Relaxed structures from a DFT study of Y on Hf's site in free-standing monolayer 1T-HfS2

They can include metastable forms and reference structures, such as a clean host or a free molecule. Learned potentials proposed many of the starting structures, and made any amorphous part.

A slab (Hf35S72Y, charge -1), relaxed in r2SCAN+rVV10:
108
Lattice="21.7999 0 0 -10.8999 18.8793 0 0 0 19" pbc="T T F"
S 1.953 1.126 8.031
S 19.848 1.126 8.03
S 10.9 16.624 8.031
S 5.49 1.057 8.069
S 9.095 1.052 8.07
S 12.705 1.052 8.069
S 16.31 1.057 8.068
S 0.001 4.219 8.057
S 3.662 4.225 8.068
S 7.278 4.201 8.07
S 10.9 4.198 8.07
S 14.523 4.201 8.068
S 18.139 4.225 8.066
S 5.46 7.35 8.069
S 9.086 7.34 8.07
S 12.714 7.34 8.07
S 16.341 7.35 8.068
S -1.82 7.355 8.064
S 1.82 7.355 8.065
S -3.632 10.489 8.068
S 0 10.492 8.069
S 3.633 10.489 8.068
S 7.265 10.476 8.07
S 10.9 10.476 8.07
S 14.535 10.476 8.069
S -5.441 13.625 8.067
S -1.814 13.633 8.071
S 1.814 13.633 8.071
S 5.441 13.625 8.066
S 9.072 13.595 8.069
S 12.729 13.595 8.069
S -7.245 16.769 8.06
S -3.621 16.778 8.067
S 0 16.78 8.069
S 3.621 16.777 8.066
S 7.246 16.768 8.059
Y 0 -0.001 9.496
Hf 3.639 -0.001 9.503
Hf 7.268 0 9.507
Hf 10.9 0 9.509
Hf 14.533 0 9.506
Hf 18.161 0 9.502
Hf -1.82 3.15 9.501
Hf 5.451 3.147 9.507
Hf 9.084 3.145 9.508
Hf 12.715 3.145 9.507
Hf 16.347 3.149 9.504
Hf 1.818 3.151 9.5
Hf -3.634 6.293 9.504
Hf 0 6.295 9.503
Hf 3.634 6.293 9.506
Hf 7.266 6.294 9.508
Hf 10.9 6.293 9.509
Hf 14.533 6.295 9.506
Hf -5.45 9.439 9.507
Hf -1.818 9.439 9.508
Hf 1.818 9.439 9.508
Hf 5.45 9.439 9.509
Hf 9.082 9.439 9.508
Hf 12.718 9.44 9.507
Hf -7.266 12.586 9.507
Hf -3.634 12.585 9.509
Hf 0.001 12.585 9.508
Hf 3.634 12.584 9.509
Hf 7.267 12.585 9.507
Hf 10.9 12.584 9.508
Hf -9.081 15.728 9.503
Hf -5.448 15.732 9.505
Hf -1.816 15.733 9.51
Hf 1.816 15.733 9.509
Hf 5.447 15.731 9.504
Hf 9.079 15.728 9.503
S 3.652 2.109 10.947
S 7.278 2.101 10.948
S 10.901 2.099 10.948
S 14.523 2.101 10.947
S 18.148 2.109 10.946
S 9.086 5.245 10.947
S 12.715 5.245 10.946
S -1.828 5.28 10.939
S 1.828 5.28 10.939
S 5.458 5.252 10.947
S 16.342 5.251 10.946
S -3.635 8.401 10.945
S 0 8.4 10.944
S 3.635 8.401 10.946
S 7.268 8.39 10.948
S 10.9 8.387 10.947
S 14.533 8.389 10.947
S -5.442 11.529 10.946
S -1.814 11.538 10.947
S 1.814 11.538 10.947
S 5.442 11.53 10.947
S 9.081 11.526 10.948
S 12.72 11.525 10.948
S -7.241 14.656 10.942
S -3.624 14.678 10.946
S 0 14.681 10.947
S 3.625 14.679 10.945
S 7.241 14.656 10.941
S 10.9 14.661 10.948
S -5.413 17.822 10.942
S -1.806 17.827 10.947
S 1.807 17.827 10.947
S 5.413 17.822 10.941
S 0 2.25 10.968
S -8.952 17.754 10.97
S 8.951 17.754 10.969

A slab (Hf35S72Y, charge -1), relaxed in HSE06:
108
Lattice="21.8967 0 0 -10.9484 18.9631 0 0 0 19" pbc="T T F"
S 1.963 1.132 8.037
S 19.934 1.132 8.036
S 10.948 16.696 8.039
S 5.517 1.063 8.078
S 9.136 1.058 8.082
S 12.76 1.058 8.08
S 16.38 1.062 8.075
S 0.001 4.239 8.062
S 3.68 4.245 8.076
S 7.311 4.22 8.082
S 10.948 4.217 8.083
S 14.586 4.22 8.079
S 18.218 4.245 8.074
S -1.828 7.388 8.073
S 1.829 7.388 8.074
S 5.485 7.382 8.08
S 9.127 7.372 8.084
S 12.769 7.373 8.082
S 16.412 7.383 8.078
S -3.649 10.536 8.078
S 0 10.539 8.08
S 3.649 10.535 8.079
S 7.297 10.522 8.081
S 10.948 10.522 8.082
S 14.599 10.522 8.08
S -5.464 13.686 8.076
S -1.822 13.694 8.082
S 1.822 13.694 8.082
S 5.464 13.685 8.076
S 9.111 13.654 8.078
S 12.785 13.654 8.078
S -7.276 16.842 8.067
S 7.276 16.842 8.065
S -3.636 16.852 8.077
S 0 16.855 8.081
S 3.636 16.852 8.076
Y 0 -0.001 9.492
Hf 3.654 0 9.505
Hf 7.299 0 9.515
Hf 10.948 0 9.517
Hf 14.598 0 9.512
Hf 18.243 0 9.503
Hf -1.827 3.163 9.501
Hf 1.827 3.163 9.503
Hf 5.476 3.161 9.513
Hf 9.124 3.159 9.517
Hf 12.772 3.159 9.515
Hf 16.42 3.162 9.51
Hf -3.649 6.32 9.51
Hf 0 6.322 9.506
Hf 3.649 6.321 9.512
Hf 7.298 6.322 9.517
Hf 10.948 6.321 9.52
Hf 14.598 6.322 9.514
Hf -5.474 9.481 9.515
Hf -1.826 9.481 9.514
Hf 1.826 9.481 9.515
Hf 5.474 9.481 9.516
Hf 9.122 9.481 9.517
Hf 12.774 9.481 9.516
Hf -7.299 12.642 9.514
Hf -3.65 12.64 9.516
Hf 0 12.641 9.516
Hf 3.65 12.64 9.516
Hf 7.299 12.641 9.514
Hf 10.948 12.64 9.514
Hf -9.122 15.798 9.506
Hf -5.473 15.801 9.51
Hf -1.824 15.803 9.518
Hf 1.824 15.803 9.517
Hf 5.472 15.801 9.509
Hf 9.121 15.799 9.505
S 3.667 2.118 10.948
S 14.588 2.11 10.95
S 18.229 2.118 10.945
S -1.836 5.302 10.939
S 1.835 5.302 10.94
S 16.415 5.274 10.948
S -3.651 8.437 10.948
S 0 8.436 10.946
S 3.651 8.437 10.949
S -5.466 11.581 10.95
S -7.274 14.722 10.943
S -3.642 14.744 10.949
S 3.642 14.744 10.948
S 7.274 14.722 10.943
S 10.948 14.727 10.949
S -5.439 17.902 10.943
S 5.439 17.902 10.941
S 7.309 2.11 10.952
S 10.949 2.108 10.954
S -0.001 2.256 10.961
S 5.481 5.275 10.951
S 9.126 5.269 10.953
S 12.772 5.268 10.952
S 7.3 8.427 10.954
S 10.949 8.425 10.953
S 14.597 8.427 10.952
S -1.823 11.588 10.95
S 1.823 11.589 10.95
S 5.466 11.581 10.951
S 9.121 11.578 10.952
S 12.776 11.578 10.952
S 0 14.746 10.951
S -8.995 17.835 10.964
S 8.994 17.835 10.963
S -1.815 17.906 10.952
S 1.816 17.906 10.95

A slab (Hf35S72Y, charge -2, net moment 1 μB), relaxed in r2SCAN+rVV10:
108
Lattice="21.7999 0 0 -10.8999 18.8793 0 0 0 19" pbc="T T F"
S 1.953 1.126 8.029
S 19.85 1.125 8.027
S -1.819 7.354 8.049
S 0.001 10.493 8.046
S 10.9 16.623 8.03
S 5.488 1.058 8.068
S 9.093 1.055 8.063
S 12.704 1.055 8.063
S 16.31 1.057 8.059
S 0.001 4.219 8.052
S 3.664 4.226 8.06
S 7.277 4.202 8.069
S 10.899 4.201 8.062
S 14.52 4.203 8.064
S 18.138 4.225 8.055
S 5.462 7.35 8.058
S 9.085 7.342 8.07
S 12.712 7.342 8.064
S 1.82 7.354 8.055
S 16.338 7.351 8.06
S -3.635 10.492 8.057
S 3.634 10.49 8.057
S 7.267 10.476 8.058
S 10.899 10.478 8.071
S 14.532 10.478 8.059
S -5.443 13.627 8.058
S -1.817 13.636 8.058
S 1.816 13.634 8.051
S 5.443 13.627 8.059
S 9.072 13.595 8.065
S 12.728 13.598 8.07
S -7.247 16.77 8.061
S -3.623 16.78 8.057
S -0.002 16.783 8.059
S 3.622 16.778 8.052
S 7.247 16.769 8.056
Y 0.001 -0.001 9.497
Hf 3.641 0.001 9.505
Hf 7.27 0.001 9.505
Hf 10.9 0 9.503
Hf 14.531 0 9.499
Hf 18.16 -0.002 9.498
Hf 9.085 3.149 9.508
Hf 12.713 3.148 9.505
Hf 16.346 3.15 9.499
Hf -1.82 3.153 9.496
Hf 1.82 3.157 9.498
Hf 5.453 3.15 9.506
Hf -3.634 6.297 9.496
Hf 0.001 6.3 9.495
Hf 3.637 6.299 9.5
Hf 7.266 6.296 9.508
Hf 10.899 6.295 9.511
Hf 14.532 6.296 9.504
Hf -5.449 9.439 9.5
Hf -1.816 9.442 9.494
Hf 1.82 9.44 9.494
Hf 5.45 9.439 9.503
Hf 9.081 9.438 9.51
Hf 12.717 9.437 9.509
Hf -7.265 12.581 9.505
Hf -3.631 12.583 9.498
Hf 0.002 12.584 9.493
Hf 3.634 12.582 9.497
Hf 7.264 12.579 9.504
Hf 10.899 12.579 9.508
Hf -9.08 15.724 9.505
Hf -5.446 15.73 9.502
Hf -1.813 15.731 9.499
Hf 1.815 15.73 9.497
Hf 5.446 15.728 9.498
Hf 9.078 15.722 9.504
S 3.653 2.109 10.946
S 10.903 2.096 10.946
S 14.524 2.1 10.947
S 18.148 2.109 10.94
S 12.718 5.244 10.946
S -1.827 5.28 10.932
S 1.828 5.282 10.938
S 5.458 5.252 10.946
S 16.344 5.251 10.943
S -3.632 8.401 10.942
S 0.001 8.4 10.932
S 3.633 8.402 10.947
S 7.268 8.388 10.948
S 14.537 8.387 10.945
S -5.437 11.527 10.941
S -1.812 11.536 10.939
S 1.815 11.537 10.935
S 5.439 11.529 10.947
S 9.081 11.526 10.949
S -7.238 14.653 10.946
S -3.62 14.675 10.938
S 0.002 14.678 10.943
S 3.624 14.677 10.936
S 7.239 14.654 10.944
S 10.901 14.66 10.95
S -5.41 17.821 10.943
S -1.803 17.824 10.942
S 1.808 17.824 10.942
S 5.413 17.822 10.935
S 7.279 2.1 10.953
S 0 2.252 10.969
S 9.086 5.245 10.954
S 10.901 8.386 10.957
S 12.721 11.525 10.953
S -8.952 17.755 10.973
S 8.95 17.754 10.971

A slab (Hf35S72Y, charge +1, net moment 2 μB), relaxed in HSE06:
108
Lattice="21.8967 0 0 -10.9484 18.9631 0 0 0 19" pbc="T T F"
S 1.967 1.134 8.035
S 19.933 1.133 8.031
S 10.95 16.694 8.031
S 5.518 1.067 8.08
S 9.137 1.064 8.087
S 12.76 1.063 8.085
S 16.379 1.067 8.075
S 0.002 4.237 8.052
S 3.685 4.24 8.075
S 7.313 4.219 8.095
S 10.948 4.217 8.098
S 14.583 4.22 8.09
S 18.213 4.242 8.071
S -1.832 7.384 8.057
S 1.834 7.383 8.056
S 5.492 7.378 8.077
S 9.128 7.37 8.093
S 12.768 7.37 8.092
S 16.407 7.379 8.076
S -3.654 10.533 8.06
S 0 10.538 8.054
S 3.655 10.532 8.059
S 7.303 10.519 8.075
S 10.948 10.519 8.085
S 14.595 10.519 8.075
S -5.469 13.686 8.061
S -1.823 13.697 8.059
S 1.823 13.696 8.057
S 5.47 13.685 8.059
S 9.115 13.651 8.07
S 12.782 13.652 8.072
S -7.275 16.844 8.058
S 7.275 16.844 8.053
S -3.636 16.859 8.067
S 0 16.863 8.07
S 3.637 16.858 8.064
Y 0.001 -0.002 9.484
Hf 3.659 -0.001 9.503
Hf 7.303 0 9.515
Hf 10.949 0 9.521
Hf 14.596 0 9.512
Hf 18.239 0 9.498
Hf -1.828 3.167 9.495
Hf 1.828 3.167 9.5
Hf 5.478 3.162 9.527
Hf 9.125 3.16 9.534
Hf 12.772 3.16 9.531
Hf 16.419 3.163 9.52
Hf -3.65 6.323 9.504
Hf 0.001 6.325 9.487
Hf 3.651 6.323 9.504
Hf 7.3 6.322 9.529
Hf 10.949 6.321 9.534
Hf 14.597 6.322 9.525
Hf -5.474 9.481 9.507
Hf -1.825 9.482 9.491
Hf 1.826 9.482 9.49
Hf 5.475 9.481 9.507
Hf 9.123 9.479 9.523
Hf 12.774 9.48 9.523
Hf -7.297 12.639 9.504
Hf -3.648 12.64 9.494
Hf 0.001 12.641 9.491
Hf 3.649 12.64 9.491
Hf 7.298 12.639 9.504
Hf 10.948 12.637 9.518
Hf -9.119 15.795 9.499
Hf -5.47 15.8 9.498
Hf -1.823 15.802 9.501
Hf 1.824 15.802 9.499
Hf 5.47 15.8 9.494
Hf 9.118 15.796 9.493
S 18.232 2.116 10.946
S -1.831 5.305 10.93
S 1.832 5.306 10.932
S -3.645 8.441 10.937
S 0.001 8.439 10.925
S 3.646 8.441 10.937
S -5.461 11.584 10.938
S -1.821 11.589 10.928
S 1.822 11.589 10.926
S 5.462 11.585 10.937
S -7.272 14.722 10.935
S -3.639 14.741 10.933
S 0.001 14.742 10.933
S 3.641 14.741 10.93
S 7.272 14.723 10.932
S 10.947 14.73 10.944
S -5.439 17.897 10.941
S -1.815 17.898 10.949
S 1.817 17.898 10.947
S 5.44 17.896 10.937
S 3.665 2.116 10.951
S 7.308 2.105 10.963
S 10.95 2.102 10.966
S 14.591 2.105 10.959
S -0.001 2.258 10.956
S 5.475 5.278 10.958
S 9.125 5.27 10.969
S 12.774 5.269 10.967
S 16.421 5.277 10.954
S 7.294 8.432 10.957
S 10.949 8.429 10.963
S 14.603 8.431 10.956
S 9.117 11.581 10.953
S 12.78 11.581 10.952
S -8.993 17.832 10.959
S 8.992 17.832 10.955

A slab (Hf35S72Y, net moment 1 μB), relaxed in HSE06:
108
Lattice="21.8967 0 0 -10.9484 18.9631 0 0 0 19" pbc="T T F"
S 9.113 1.061 7.831
S 12.785 1.061 7.832
S -1.837 13.685 7.847
S 1.838 13.686 7.849
S 0.001 16.853 7.829
S 7.253 4.19 7.899
S 10.949 4.206 7.88
S 14.645 4.19 7.903
S -1.818 7.419 7.928
S 1.817 7.419 7.926
S 5.474 7.379 7.894
S 9.117 7.37 7.901
S 12.781 7.37 7.903
S 16.423 7.379 7.897
S -3.663 10.542 7.893
S 0 10.545 7.887
S 3.663 10.543 7.892
S 7.314 10.545 7.941
S 14.583 10.544 7.941
S -5.512 13.683 7.917
S 5.512 13.684 7.919
S -3.688 16.836 7.889
S 3.689 16.836 7.892
S 5.354 0.964 8.017
S 16.543 0.965 8.022
S 1.047 1.288 7.958
S 20.847 1.288 7.959
S 3.573 4.198 7.973
S 18.323 4.198 7.975
S -0.001 4.393 8.025
S 10.949 10.559 7.973
S 9.139 13.733 8.068
S 12.758 13.733 8.067
S -7.348 16.912 8.123
S 7.347 16.912 8.125
S 10.947 16.89 8.323
Hf 7.371 0.002 9.277
Hf 14.526 0.002 9.281
Hf 5.448 3.151 9.349
Hf 9.12 3.167 9.315
Hf 12.777 3.167 9.317
Hf 7.295 6.309 9.334
Hf 10.949 6.308 9.323
Hf 14.602 6.309 9.337
Hf -3.663 6.374 9.338
Hf 3.662 6.374 9.335
Hf -1.831 9.528 9.335
Hf 1.831 9.529 9.334
Hf 5.485 9.49 9.346
Hf 16.412 9.49 9.348
Hf -3.634 12.625 9.325
Hf 3.634 12.625 9.326
Hf 0 12.665 9.29
Hf -1.814 15.798 9.263
Hf 1.814 15.798 9.264
Hf 0 18.961 9.27
Hf 16.449 3.151 9.354
Hf 0 6.455 9.437
Hf 9.124 9.455 9.37
Hf 12.773 9.456 9.371
Hf 7.309 12.617 9.429
Hf 14.588 12.617 9.428
Hf -5.439 15.702 9.366
Hf 5.439 15.702 9.369
Hf -1.752 3.328 9.515
Hf 1.751 3.328 9.514
Hf 10.948 12.612 9.473
Hf 9.129 15.77 9.6
Hf 12.767 15.77 9.599
Hf -7.075 18.785 9.733
Hf 7.076 18.784 9.737
Y 0 0.007 10.13
S 7.304 2.093 10.742
S 10.947 2.092 10.719
S 14.592 2.093 10.746
S -0.001 14.772 10.716
S -1.798 17.906 10.724
S 1.797 17.905 10.726
S 3.571 2.095 10.782
S 18.326 2.095 10.785
S 9.12 5.247 10.762
S 12.775 5.248 10.764
S 5.464 5.259 10.774
S 16.433 5.26 10.778
S 7.288 8.402 10.78
S 10.948 8.391 10.788
S 14.608 8.403 10.783
S -3.651 8.458 10.779
S 3.652 8.457 10.777
S 0 8.565 10.821
S -5.433 11.57 10.799
S -1.816 11.635 10.768
S 1.815 11.634 10.769
S 5.434 11.569 10.799
S -3.596 14.744 10.763
S 3.596 14.743 10.765
S -1.841 5.426 10.869
S 1.842 5.426 10.867
S 9.106 11.532 10.86
S 12.791 11.533 10.86
S -7.197 14.675 10.892
S 7.197 14.674 10.894
S -5.266 17.826 10.932
S 5.266 17.825 10.936
S 10.949 14.664 11.006
S 0 2.494 11.124
S -8.848 17.776 11.169
S 8.849 17.775 11.171

A slab (Hf35S72Y, charge +1), relaxed in rev-vdW-DF2:
108
Lattice="21.7761 0 0 -10.888 18.8586 0 0 0 19" pbc="T T F"
S 0 16.771 7.737
S 9.049 1.065 7.779
S 12.728 1.066 7.78
S 10.889 4.19 7.831
S -3.651 10.479 7.821
S 0 10.472 7.801
S 3.651 10.48 7.821
S -1.839 13.609 7.762
S 1.839 13.609 7.763
S -3.696 16.752 7.826
S 3.697 16.752 7.827
S 7.195 4.166 7.868
S 14.581 4.166 7.87
S -1.8 7.35 7.886
S 1.8 7.35 7.886
S 5.436 7.329 7.856
S 9.063 7.336 7.867
S 12.714 7.336 7.868
S 16.339 7.329 7.858
S 7.28 10.496 7.903
S 14.495 10.496 7.903
S -5.507 13.618 7.877
S 5.507 13.618 7.878
S 5.279 0.963 8.018
S 16.497 0.964 8.018
S 3.53 4.148 7.982
S 18.245 4.148 7.984
S 10.888 10.52 7.951
S 1.067 1.236 8.059
S 20.707 1.236 8.06
S -0.001 4.323 8.056
S 9.1 13.68 8.079
S 12.675 13.68 8.079
S -7.347 16.841 8.142
S 7.347 16.84 8.142
S 10.887 16.818 8.388
Hf 7.31 0.007 9.228
Hf 14.467 0.007 9.229
Hf 0 12.591 9.201
Hf -1.81 15.709 9.182
Hf 1.811 15.709 9.183
Hf 0 18.855 9.203
Hf 9.066 3.156 9.281
Hf 12.71 3.156 9.283
Hf -3.634 6.335 9.316
Hf 3.634 6.335 9.315
Hf 7.246 6.277 9.309
Hf 10.888 6.282 9.288
Hf 14.53 6.278 9.312
Hf 5.454 9.439 9.307
Hf 9.073 9.41 9.348
Hf 12.703 9.41 9.348
Hf 16.322 9.439 9.307
Hf -1.817 9.461 9.277
Hf 1.817 9.461 9.277
Hf -3.619 12.548 9.263
Hf 3.619 12.548 9.264
Hf -5.421 15.618 9.342
Hf 5.421 15.619 9.343
Hf 5.414 3.138 9.362
Hf 16.362 3.138 9.365
Hf 0 6.392 9.441
Hf 7.275 12.553 9.421
Hf 14.5 12.553 9.42
Hf 10.888 12.546 9.493
Hf -1.749 3.29 9.586
Hf 1.749 3.289 9.585
Hf 9.082 15.685 9.66
Hf 12.693 15.685 9.659
Hf -7.059 18.691 9.779
Hf 7.061 18.691 9.778
Y 0.001 0.003 10.264
S 0 14.686 10.644
S 7.28 2.07 10.735
S 10.888 2.065 10.685
S 14.496 2.069 10.737
S 9.072 5.218 10.738
S 12.704 5.218 10.74
S -1.797 11.578 10.704
S 1.797 11.577 10.704
S -3.559 14.661 10.72
S 3.559 14.661 10.721
S -1.784 17.797 10.662
S 1.785 17.798 10.663
S 5.437 5.243 10.777
S 16.339 5.244 10.779
S 10.888 8.338 10.779
S -3.621 8.42 10.754
S 3.621 8.419 10.753
S 7.239 8.357 10.768
S 14.537 8.358 10.769
S 0 8.538 10.792
S -5.382 11.502 10.772
S 5.382 11.501 10.772
S 3.581 2.098 10.861
S 18.196 2.098 10.862
S -1.834 5.42 10.897
S 1.835 5.42 10.896
S 9.044 11.457 10.87
S 12.732 11.458 10.87
S -7.125 14.579 10.916
S 7.125 14.579 10.917
S -5.216 17.724 10.928
S 5.218 17.725 10.929
S 10.888 14.562 11.069
S 0 2.495 11.221
S -8.778 17.655 11.262
S 8.779 17.655 11.263

A slab (Hf35S72Y, net moment 1 μB), relaxed in rev-vdW-DF2:
108
Lattice="21.7761 0 0 -10.888 18.8586 0 0 0 19" pbc="T T F"
S 1.945 1.122 8.018
S 5.482 1.057 8.047
S 9.084 1.053 8.045
S 12.692 1.053 8.046
S 16.294 1.056 8.048
S 19.83 1.122 8.018
S 0 4.214 8.037
S 3.657 4.219 8.044
S 7.269 4.196 8.046
S 10.888 4.194 8.046
S 14.507 4.196 8.045
S 18.119 4.218 8.044
S -1.818 7.345 8.035
S 1.819 7.346 8.037
S 5.454 7.342 8.043
S 9.076 7.333 8.045
S 12.699 7.333 8.044
S 16.322 7.341 8.04
S -3.63 10.478 8.035
S 0.001 10.481 8.037
S 3.63 10.479 8.04
S 7.258 10.468 8.046
S 10.887 10.468 8.047
S 14.517 10.467 8.042
S -5.438 13.613 8.039
S -1.812 13.621 8.038
S 1.814 13.621 8.042
S 5.438 13.613 8.044
S 12.712 13.585 8.05
S 10.887 16.611 8.023
S -7.241 16.752 8.043
S -3.619 16.762 8.041
S 0.001 16.764 8.042
S 3.619 16.761 8.044
S 7.24 16.752 8.045
S 9.062 13.585 8.052
Y 0 0.001 9.501
Hf 3.636 0 9.498
Hf 7.259 0.001 9.496
Hf 10.888 0.001 9.496
Hf 14.517 0.001 9.498
Hf 18.14 0.001 9.5
Hf -1.818 3.149 9.495
Hf 1.818 3.149 9.494
Hf 5.447 3.145 9.497
Hf 9.074 3.143 9.498
Hf 12.701 3.143 9.498
Hf 16.328 3.146 9.497
Hf -3.63 6.288 9.49
Hf 0 6.291 9.489
Hf 3.629 6.287 9.493
Hf 7.258 6.288 9.495
Hf 10.888 6.287 9.497
Hf 14.517 6.288 9.493
Hf -5.444 9.43 9.49
Hf -1.816 9.431 9.487
Hf 1.816 9.431 9.491
Hf 5.444 9.43 9.495
Hf 9.072 9.429 9.497
Hf 12.704 9.429 9.495
Hf -7.259 12.573 9.495
Hf -3.629 12.572 9.489
Hf 0 12.573 9.488
Hf 3.63 12.572 9.495
Hf 7.259 12.573 9.5
Hf 10.888 12.569 9.502
Hf -9.07 15.71 9.503
Hf -5.441 15.714 9.494
Hf -1.813 15.717 9.493
Hf 1.814 15.717 9.496
Hf 5.441 15.714 9.498
Hf 9.07 15.711 9.505
S 5.451 5.248 10.948
S 9.075 5.241 10.948
S 12.701 5.242 10.947
S 16.325 5.25 10.947
S -1.826 5.279 10.941
S 1.825 5.278 10.942
S -3.63 8.395 10.94
S -0.001 8.394 10.94
S 3.629 8.394 10.944
S 7.259 8.381 10.949
S 10.889 8.379 10.948
S 14.518 8.382 10.946
S -5.433 11.517 10.943
S -1.812 11.526 10.939
S 1.81 11.526 10.942
S 5.433 11.517 10.948
S -7.229 14.638 10.947
S -3.619 14.661 10.943
S -0.001 14.664 10.943
S 3.618 14.662 10.947
S -5.405 17.802 10.946
S -1.804 17.806 10.946
S 1.803 17.807 10.948
S 5.405 17.803 10.949
S 3.649 2.109 10.952
S 7.269 2.099 10.95
S 10.888 2.096 10.95
S 14.506 2.1 10.951
S 18.126 2.11 10.953
S 0 2.252 10.977
S 9.07 11.512 10.953
S 12.708 11.512 10.951
S 7.23 14.639 10.951
S 10.889 14.643 10.959
S -8.94 17.736 10.981
S 8.941 17.737 10.982

A slab (Hf35S72Y, charge -1), relaxed in rev-vdW-DF2:
108
Lattice="21.7761 0 0 -10.888 18.8586 0 0 0 19" pbc="T T F"
S 1.948 1.124 8.019
S 19.828 1.124 8.018
S 0.001 4.215 8.046
S 10.888 16.608 8.02
S 7.238 16.75 8.048
S -7.237 16.75 8.05
S 5.483 1.056 8.055
S 9.084 1.05 8.056
S 12.691 1.05 8.055
S 16.292 1.055 8.054
S 3.657 4.22 8.054
S 7.269 4.196 8.054
S 10.888 4.193 8.055
S 14.507 4.196 8.053
S 18.119 4.22 8.053
S -1.817 7.347 8.053
S 1.817 7.347 8.053
S 5.453 7.342 8.055
S 9.076 7.332 8.055
S 12.7 7.332 8.054
S 16.323 7.342 8.054
S -3.628 10.478 8.056
S 0 10.48 8.059
S 3.628 10.478 8.057
S 7.256 10.465 8.056
S 10.888 10.465 8.055
S 14.52 10.466 8.055
S -5.434 13.611 8.055
S -1.812 13.618 8.06
S 1.812 13.618 8.06
S 5.434 13.611 8.055
S 9.061 13.581 8.055
S 12.715 13.581 8.056
S -3.617 16.758 8.056
S 0 16.761 8.057
S 3.617 16.758 8.055
Y 0 -0.001 9.495
Hf 3.634 -0.001 9.503
Hf 7.259 0 9.507
Hf 10.888 -0.001 9.508
Hf 14.518 0 9.506
Hf 18.141 0 9.502
Hf -1.818 3.146 9.501
Hf 1.816 3.146 9.5
Hf 5.446 3.144 9.505
Hf 9.074 3.142 9.505
Hf 12.701 3.141 9.504
Hf 16.328 3.146 9.502
Hf -3.629 6.285 9.504
Hf 0 6.288 9.505
Hf 3.629 6.285 9.505
Hf 7.258 6.287 9.505
Hf 10.888 6.286 9.507
Hf 14.518 6.288 9.503
Hf -5.444 9.429 9.506
Hf -1.817 9.429 9.509
Hf 1.816 9.429 9.509
Hf 5.444 9.428 9.508
Hf 9.072 9.429 9.505
Hf 12.704 9.43 9.504
Hf -7.259 12.573 9.507
Hf -3.63 12.571 9.511
Hf 0 12.572 9.509
Hf 3.63 12.57 9.51
Hf 7.259 12.572 9.506
Hf 10.888 12.569 9.505
Hf -9.072 15.711 9.503
Hf -5.442 15.714 9.507
Hf -1.814 15.716 9.511
Hf 1.813 15.716 9.511
Hf 5.44 15.714 9.506
Hf 9.069 15.711 9.503
S 3.648 2.106 10.958
S 7.269 2.099 10.958
S 10.888 2.097 10.958
S 14.507 2.099 10.957
S 18.128 2.106 10.957
S 0 2.244 10.98
S 5.452 5.245 10.958
S 9.076 5.239 10.956
S 12.701 5.24 10.955
S 16.324 5.245 10.956
S -1.826 5.274 10.952
S 1.826 5.274 10.953
S -3.632 8.391 10.957
S 0 8.391 10.958
S 3.632 8.391 10.958
S 7.26 8.38 10.959
S 10.888 8.378 10.956
S 14.516 8.38 10.958
S -5.436 11.516 10.959
S -1.813 11.525 10.96
S 1.812 11.525 10.96
S 5.436 11.517 10.959
S 9.071 11.513 10.959
S 12.705 11.512 10.958
S -7.234 14.639 10.955
S 7.234 14.64 10.955
S 10.888 14.645 10.959
S -3.621 14.662 10.96
S 0 14.665 10.961
S 3.621 14.663 10.959
S -8.945 17.736 10.982
S 8.944 17.736 10.981
S -5.408 17.803 10.955
S -1.805 17.808 10.959
S 1.805 17.808 10.959
S 5.407 17.803 10.954
